Relaxed crystal structures

CoC5H5O4NS·3H2O (P21), relaxed in r2SCAN+rVV10:
{"group": "P2_1", "cell": {"a": 5.178, "b": 9.645, "c": 9.56, "beta": 103.63}, "sites": [["N", "2a", 0.1662, -0.0008, 0.229], ["H", "2a", 0.0626, 0.7061, 0.1552], ["H", "2a", 0.0244, 0.9828, 0.0056], ["H", "2a", 0.2186, 0.3472, 0.2452], ["H", "2a", 0.2618, 0.1122, 0.7122], ["H", "2a", 0.3245, 0.9509, 0.2028], ["H", "2a", 0.2688, 0.6459, 0.284], ["H", "2a", 0.3852, 0.2442, 0.1383], ["H", "2a", 0.3854, 0.9349, 0.6026], ["H", "2a", 0.4704, 0.1157, 0.3604], ["H", "2a", 0.4576, 0.34, 0.4874], ["H", "2a", 0.5362, 0.5329, 0.1696], ["Co", "2a", 0.019, 0.8684, 0.3714], ["C", "2a", 0.0419, 0.5232, 0.9019], ["C", "2a", 0.1097, 0.1571, 0.4239], ["C", "2a", 0.2273, 0.2458, 0.1963], ["C", "2a", 0.2601, 0.1284, 0.3065], ["C", "2a", 0.3107, 0.4598, 0.8983], ["O", "2a", 0.0473, 0.5685, 0.5487], ["O", "2a", 0.1652, 0.2718, 0.4897], ["O", "2a", 0.0883, 0.6856, 0.258], ["O", "2a", 0.3246, 0.3864, 0.7903], ["O", "2a", 0.3643, 0.8677, 0.5228], ["O", "2a", 0.4285, 0.0615, 0.7279], ["O", "2a", 0.5036, 0.4865, 1.0003], ["S", "2a", 0.0944, 0.7118, 0.9231]]}

Fe(C4H8O2)Cl2·2H2O (P21/c), relaxed in r2SCAN+rVV10:
{"group": "P2_1/c", "cell": {"a": 6.777, "b": 9.263, "c": 7.947, "beta": 118.72}, "sites": [["Fe", "2a", 0, 0, 0], ["H", "4e", 0.0634, 0.0891, 0.3435], ["H", "4e", 0.1084, 0.5774, 0.858], ["H", "4e", 0.2642, 0.2073, 0.8661], ["H", "4e", 0.3294, 0.5143, 0.223], ["H", "4e", 0.4726, 0.6218, 0.7541], ["H", "4e", 0.4485, 0.704, 0.4487], ["C", "4e", 0.4082, 0.1384, 0.9515], ["C", "4e", 0.4711, 0.0516, 0.8241], ["O", "4e", 0.1178, 0.0106, 0.2935], ["O", "4e", 0.3449, 0.0439, 0.0615], ["Cl", "4e", 0.0638, 0.7389, 0.0274]]}

Gd(C6H4O3N)(SO4)·2H2O (P-1), relaxed in r2SCAN+rVV10:
{"group": "P-1", "cell": {"a": 6.824, "b": 8.711, "c": 9.697, "alpha": 92.72, "beta": 103.52, "gamma": 98.32}, "sites": [["N", "2i", 0.2054, 0.239, 0.0323], ["H", "2i", 0.0323, 0.6735, 0.4636], ["H", "2i", 0.1551, 0.3182, 0.2224], ["H", "2i", 0.1829, 0.4206, 0.5494], ["H", "2i", 0.2277, 0.7393, 0.8704], ["H", "2i", 0.3589, 0.2681, 0.0771], ["H", "2i", 0.3652, 0.8522, 0.1209], ["H", "2i", 0.3792, 0.6203, 0.3633], ["H", "2i", 0.4896, 0.4434, 0.732], ["Gd", "2i", 0.3, 0.1091, 0.5955], ["C", "2i", 0.0736, 0.8575, 0.1631], ["C", "2i", 0.0799, 0.2701, 0.1149], ["C", "2i", 0.1273, 0.7627, 0.9371], ["C", "2i", 0.1433, 0.1741, 0.8937], ["C", "2i", 0.1629, 0.924, 0.3108], ["C", "2i", 0.2019, 0.8262, 0.0775], ["O", "2i", 0.0512, 0.9805, 0.3821], ["O", "2i", 0.1133, 0.3193, 0.5667], ["O", "2i", 0.2639, 0.6096, 0.5131], ["O", "2i", 0.2803, 0.1509, 0.832], ["O", "2i", 0.3118, 0.8526, 0.657], ["O", "2i", 0.3501, 0.9279, 0.3672], ["O", "2i", 0.3976, 0.2433, 0.4049], ["O", "2i", 0.4373, 0.6312, 0.7638], ["O", "2i", 0.4649, 0.6515, 0.2983], ["S", "2i", 0.4053, 0.7139, 0.6332]]}

MnNbOF5·4H2O (P21), relaxed in r2SCAN+rVV10:
{"group": "P2_1", "cell": {"a": 5.397, "b": 10.316, "c": 7.458, "beta": 108.29}, "sites": [["Mn", "2a", -0.0075, 0.0004, 0.2496], ["Nb", "2a", 0.4904, 0.5027, 0.2307], ["O", "2a", 0.0973, 0.6677, 0.6055], ["O", "2a", 0.1072, 0.8293, 0.1226], ["O", "2a", 0.2775, 0.3653, 0.682], ["O", "2a", 0.2722, 0.1305, 0.1816], ["O", "2a", 0.2701, 0.5474, 0.0117], ["H", "2a", 0.1996, 0.6536, 0.5206], ["H", "2a", 0.1954, 0.8415, 0.0283], ["H", "2a", 0.1908, 0.7349, 0.692], ["H", "2a", 0.2222, 0.7727, 0.2166], ["H", "2a", 0.2348, 0.2766, 0.7044], ["H", "2a", 0.2666, 0.2174, 0.2306], ["H", "2a", 0.2391, 0.142, 0.0468], ["H", "2a", 0.2772, 0.366, 0.5515], ["F", "2a", 0.2195, 0.1074, 0.7908], ["F", "2a", 0.2607, 0.9446, 0.5081], ["F", "2a", 0.2533, 0.3846, 0.3035], ["F", "2a", 0.3623, 0.8522, 0.8602], ["F", "2a", 0.3995, 0.6436, 0.3747]]}

Ni(N2H5)2(SO4)2 (P-1), relaxed in r2SCAN+rVV10:
{"group": "P-1", "cell": {"a": 5.225, "b": 5.775, "c": 7.208, "alpha": 89.48, "beta": 105.62, "gamma": 99.56}, "sites": [["Ni", "1a", 0, 0, 0], ["N", "2i", 0.072, 0.84, 0.2611], ["N", "2i", 0.2279, 0.6531, 0.2809], ["H", "2i", 0.1099, 0.2349, 0.7193], ["H", "2i", 0.1677, 0.9516, 0.3774], ["H", "2i", 0.1147, 0.5108, 0.1932], ["H", "2i", 0.2763, 0.6021, 0.4237], ["H", "2i", 0.4014, 0.7129, 0.2426], ["S", "2i", 0.3667, 0.7618, 0.7885], ["O", "2i", 0.1475, 0.7384, 0.8899], ["O", "2i", 0.3147, 0.5467, 0.6639], ["O", "2i", 0.359, 0.9708, 0.6707], ["O", "2i", 0.3706, 0.2249, 0.0647]]}

CoSeO4·5H2O (P-1), relaxed in r2SCAN+rVV10:
{"group": "P-1", "cell": {"a": 6.15, "b": 6.256, "c": 10.422, "alpha": 76.24, "beta": 81.78, "gamma": 71.04}, "sites": [["Co", "1a", 0, 0, 0], ["Co", "1g", 0, 0.5, 0.5], ["H", "2i", 0.1082, 0.158, 0.709], ["H", "2i", 0.1054, 0.3124, 0.0951], ["H", "2i", 0.1685, 0.6218, 0.8876], ["H", "2i", 0.2241, 0.7878, 0.5108], ["H", "2i", 0.2695, 0.94, 0.2979], ["H", "2i", 0.244, 0.6076, 0.6481], ["H", "2i", 0.3001, 0.1063, 0.3783], ["H", "2i", 0.3447, 0.1594, 0.6287], ["H", "2i", 0.3487, 0.1747, 0.871], ["H", "2i", 0.4393, 0.898, 0.8947], ["Se", "2i", 0.3564, 0.5284, 0.211], ["O", "2i", 0.0279, 0.7331, 0.9168], ["O", "2i", 0.1446, 0.6906, 0.5755], ["O", "2i", 0.1756, 0.7922, 0.1723], ["O", "2i", 0.1787, 0.1957, 0.6205], ["O", "2i", 0.2903, 0.4126, 0.3655], ["O", "2i", 0.3045, 0.0328, 0.9018], ["O", "2i", 0.352, 0.364, 0.1106], ["O", "2i", 0.3471, 0.9439, 0.372], ["O", "2i", 0.3817, 0.4481, 0.7968]]}

CoSeO4·5H2O (P-1), relaxed in r2SCAN+U:
{"group": "P-1", "cell": {"a": 6.191, "b": 6.31, "c": 10.608, "alpha": 75.93, "beta": 81.64, "gamma": 70.86}, "sites": [["Co", "1a", 0, 0, 0], ["Co", "1g", 0, 0.5, 0.5], ["H", "2i", 0.1043, 0.1635, 0.7082], ["H", "2i", 0.1035, 0.3114, 0.0948], ["H", "2i", 0.1679, 0.6264, 0.8861], ["H", "2i", 0.2295, 0.784, 0.5087], ["H", "2i", 0.2742, 0.9374, 0.2977], ["H", "2i", 0.2489, 0.6068, 0.6444], ["H", "2i", 0.3028, 0.1048, 0.3749], ["H", "2i", 0.341, 0.1601, 0.63], ["H", "2i", 0.3485, 0.1749, 0.8717], ["H", "2i", 0.4381, 0.901, 0.8938], ["Se", "2i", 0.3552, 0.5256, 0.2108], ["O", "2i", 0.0283, 0.7335, 0.9173], ["O", "2i", 0.1514, 0.6869, 0.5723], ["O", "2i", 0.1757, 0.788, 0.172], ["O", "2i", 0.1764, 0.1975, 0.6214], ["O", "2i", 0.2872, 0.4107, 0.3624], ["O", "2i", 0.3044, 0.0345, 0.9018], ["O", "2i", 0.3512, 0.362, 0.1129], ["O", "2i", 0.3498, 0.9429, 0.3704], ["O", "2i", 0.3844, 0.4524, 0.7961]]}
